Relaxed structures: P42/mnm MgTa2O6(101) on P2/c InTaO4(010)

1 cell of MgTa2O6(101) on 2 of InTaO4(010), with [010] along [100]; the film is strained by +3.2% and −0.3% in the plane and −1.4% along its normal. The learned potential PET-MAD placed the film on the substrate, for up to three pairs of terminations. DFT then relaxed up to 6 Å on each side of the interface, with the rest of the substrate held and the rest of the film rigid, and the same atoms of each slab alone.

The interface (16 In, 10 Mg, 124 O and 36 Ta atoms), relaxed in r2SCAN+rVV10:
186
Lattice="4.8373 0 0 0.2394 10.3214 0 0 0 57.6" pbc="T T F"
O 3.59 0.309 6.713
O 1.304 2.278 6.713
O 3.709 5.47 6.713
O 1.424 7.439 6.713
In 4.924 3.875 7.25
In 5.044 9.036 7.25
Ta 2.445 1.293 7.831
Ta 2.565 6.453 7.831
O 3.54 2.853 8.35
O 1.474 4.894 8.35
O 3.66 8.014 8.35
O 1.594 10.054 8.35
O 3.467 0.305 9.499
O 1.427 2.276 9.498
O 3.587 5.466 9.499
O 1.546 7.436 9.498
Ta 2.508 3.87 9.945
Ta 2.628 9.031 9.945
In 0.03 1.29 10.751
In 0.149 6.451 10.751
O 3.743 3.086 11.125
O 1.271 4.654 11.125
O 3.863 8.247 11.125
O 1.391 9.814 11.125
O 3.685 0.511 12.479
O 1.212 2.07 12.479
O 3.805 5.671 12.479
O 1.331 7.23 12.479
In 0.09 3.87 12.82
In 0.21 9.031 12.82
Ta 2.449 1.29 13.68
Ta 2.568 6.451 13.68
O 3.526 2.906 14.092
O 1.491 4.835 14.092
O 3.645 8.067 14.092
O 1.611 9.996 14.092
O 3.466 0.326 15.273
O 1.431 2.255 15.273
O 3.585 5.486 15.273
O 1.551 7.415 15.273
Ta 2.508 3.87 15.685
Ta 2.628 9.031 15.685
In 0.03 1.29 16.544
In 0.15 6.451 16.544
O 3.745 3.091 16.885
O 1.272 4.65 16.885
O 3.865 8.252 16.885
O 1.391 9.811 16.885
O 3.685 0.511 18.261
O 1.212 2.07 18.261
O 3.805 5.671 18.261
O 1.331 7.23 18.261
In 0.09 3.87 18.602
In 0.21 9.031 18.602
Ta 2.449 1.29 19.462
Ta 2.568 6.451 19.462
O 3.526 2.906 19.874
O 1.491 4.835 19.874
O 3.645 8.067 19.874
O 1.611 9.996 19.874
O 3.466 0.326 21.054
O 1.431 2.255 21.054
O 3.585 5.486 21.054
O 1.551 7.415 21.054
Ta 2.508 3.87 21.466
Ta 2.628 9.031 21.466
In 0.03 1.29 22.326
In 0.15 6.451 22.326
O 3.745 3.091 22.667
O 1.272 4.65 22.667
O 3.865 8.252 22.667
O 1.391 9.811 22.667
O 3.677 0.501 24.034
O 1.211 2.069 24.037
O 3.808 5.676 24.037
O 1.346 7.237 24.03
In 4.926 3.873 24.378
In 0.217 9.03 24.381
Ta 2.458 1.314 25.228
Ta 2.554 6.421 25.235
O 3.527 2.901 25.627
O 1.509 4.828 25.622
O 3.668 8.047 25.666
O 1.599 10.016 25.664
O 3.532 0.269 26.788
O 1.482 7.463 26.784
O 1.46 2.226 26.87
O 3.596 5.52 26.857
Ta 2.659 9.019 27.185
Ta 2.528 3.878 27.315
In 4.854 1.287 28.03
In 0.167 6.472 28.081
O 3.742 3.049 28.409
O 1.341 4.755 28.417
O 1.563 9.884 28.508
O 3.587 8.089 28.567
O 4.036 0.758 29.899
O 1.112 6.966 29.994
Mg 2.053 8.758 30.075
O 1.105 4.38 31.372
Ta 1.728 6.167 31.557
O 3.06 7.685 31.615
O 0.621 9.393 31.55
Ta 4.274 1.018 31.66
O 3.307 2.62 31.793
O 0.981 1.653 32.562
O 0.472 6.745 32.779
Ta 1.947 3.453 32.866
Ta 4.371 8.534 32.859
O 3.414 10.261 32.878
O 2.872 5.162 32.972
O 0.418 3.878 34.119
O 0.952 9.065 34.173
Mg 1.779 0.655 34.274
Mg 4.298 5.796 34.321
O 2.8 2.494 34.419
O 3.384 7.669 34.38
O 0.255 1.257 35.5
O 1.029 6.454 35.515
Ta 4.266 3.063 35.619
Ta 1.965 8.233 35.639
O 3.323 4.782 35.829
O 2.953 9.933 35.844
O 0.887 3.769 36.81
O 0.517 8.92 36.827
Ta 4.18 0.317 37.024
Ta 1.878 5.473 37.013
O 3.333 2.11 37.134
O 2.817 7.24 37.142
O 0.816 0.881 38.258
O 0.43 6.045 38.259
Mg 1.824 2.764 38.393
Mg 4.362 7.927 38.394
O 2.834 4.644 38.526
O 3.458 9.804 38.525
O 1.073 8.609 39.641
O 0.316 3.417 39.651
Ta 1.771 0.058 39.772
Ta 4.304 5.212 39.758
O 2.763 1.761 39.973
O 3.373 6.932 39.958
O 0.936 5.918 40.938
O 0.328 0.748 40.955
Ta 1.928 7.622 41.142
Ta 4.229 2.467 41.153
O 3.382 4.26 41.263
O 2.867 9.389 41.27
O 0.866 3.031 42.387
O 0.48 8.195 42.388
Mg 1.874 4.914 42.521
Mg 4.412 10.076 42.522
O 3.269 1.632 42.654
O 2.884 6.793 42.654
O 0.883 0.437 43.77
O 0.366 5.566 43.779
Ta 1.821 2.208 43.9
Ta 4.354 7.362 43.887
O 2.813 3.911 44.101
O 3.423 9.081 44.086
O 0.378 2.897 45.084
O 0.986 8.068 45.067
Ta 4.279 4.616 45.281
Ta 1.978 9.772 45.27
O 2.659 1.225 45.412
O 3.436 6.414 45.389
O 0.925 5.17 46.472
O 0.535 10.316 46.545
Mg 4.168 1.827 46.63
Mg 1.868 7.077 46.627
O 3.32 3.743 46.738
O 2.949 8.954 46.796
O 0.841 2.569 47.856
Ta 1.886 4.305 47.984
O 0.486 7.68 47.99
O 2.842 6.055 48.143
Ta 4.408 9.431 48.103
O 3.242 0.861 48.418
O 0.574 5.098 49.154
O 0.99 10.215 49.228
Ta 1.576 1.565 49.283
O 2.807 3.345 49.379
Ta 4.123 6.661 49.363
O 3.58 8.472 49.603
Mg 4.385 3.915 50.468
O 0.706 2.343 50.705
O 3.753 5.77 50.903

The strained slab of P42/mnm MgTa2O6(101) alone (10 Mg, 60 O and 20 Ta atoms), relaxed in r2SCAN+rVV10:
90
Lattice="4.8373 0 0 0.2394 10.3214 0 0 0 34.56" pbc="T T F"
O 1.506 7.066 6.817
O 3.072 0.166 7.042
Mg 2.148 8.909 7.273
O 1.093 4.404 8.129
Ta 4.035 0.892 8.424
Ta 1.795 6.169 8.374
O 0.568 9.47 8.37
O 3.26 2.604 8.476
O 3.097 7.747 8.633
O 0.874 1.66 9.319
Ta 1.866 3.372 9.591
O 0.512 6.778 9.586
O 2.89 5.109 9.746
Ta 4.431 8.517 9.803
O 3.476 10.3 9.875
O 0.422 3.876 10.934
O 1.046 9.09 11.006
Mg 1.744 0.682 11.109
Mg 4.301 5.751 11.101
O 2.804 2.515 11.182
O 3.462 7.667 11.285
O 0.248 1.257 12.332
O 1.051 6.459 12.336
Ta 4.253 3.066 12.42
Ta 1.987 8.233 12.508
O 3.328 4.781 12.661
O 2.958 9.932 12.676
O 0.892 3.768 13.642
O 0.522 8.919 13.659
Ta 1.883 5.472 13.845
Ta 4.185 0.316 13.856
O 3.338 2.109 13.966
O 2.822 7.239 13.974
O 0.821 0.88 15.09
O 0.435 6.044 15.091
Mg 1.829 2.763 15.225
Mg 4.367 7.926 15.226
O 2.839 4.643 15.358
O 3.464 9.803 15.357
O 0.321 3.416 16.483
O 1.078 8.608 16.473
Ta 1.776 0.057 16.604
Ta 4.309 5.211 16.59
O 2.768 1.76 16.805
O 3.378 6.931 16.79
O 0.333 0.747 17.787
O 0.942 5.917 17.77
Ta 4.234 2.466 17.985
Ta 1.933 7.621 17.974
O 3.387 4.259 18.095
O 2.872 9.388 18.102
O 0.871 3.03 19.219
O 0.485 8.194 19.22
Mg 1.879 4.913 19.353
Mg 4.417 10.075 19.354
O 3.274 1.631 19.486
O 2.889 6.792 19.486
O 0.888 0.436 20.602
O 0.371 5.565 20.611
Ta 1.826 2.206 20.732
Ta 4.359 7.361 20.719
O 2.818 3.91 20.933
O 3.428 9.08 20.918
O 0.383 2.896 21.916
O 0.991 8.066 21.899
Ta 4.284 4.615 22.113
Ta 1.983 9.771 22.102
O 2.664 1.224 22.244
O 3.441 6.413 22.221
O 0.93 5.169 23.304
O 0.54 10.315 23.377
Mg 4.173 1.826 23.462
Mg 1.873 7.076 23.459
O 3.325 3.742 23.57
O 2.954 8.953 23.628
O 0.846 2.568 24.688
Ta 1.892 4.304 24.816
O 0.492 7.679 24.822
Ta 4.413 9.43 24.935
O 2.847 6.054 24.975
O 3.248 0.86 25.25
O 0.579 5.097 25.986
Ta 1.581 1.564 26.115
O 0.995 10.214 26.06
O 2.812 3.344 26.211
Ta 4.128 6.66 26.195
O 3.585 8.471 26.435
Mg 4.39 3.914 27.3
O 0.711 2.342 27.537
O 3.758 5.768 27.735
